Relaxed crystal structures

AgAl3As2Te2 (Cmm2), relaxed in r2SCAN+rVV10:
{"group": "Cmm2", "cell": {"a": 8.537, "b": 8.221, "c": 5.972}, "sites": [["Ag", "2a", 0, 0, 0], ["Al", "2b", 0, 0.5, -0.0383], ["Al", "4c", 0.25, 0.25, 0.4064], ["As", "4d", 0.2624, 0, 0.1886], ["Te", "4e", 0, 0.2452, 0.681]]}
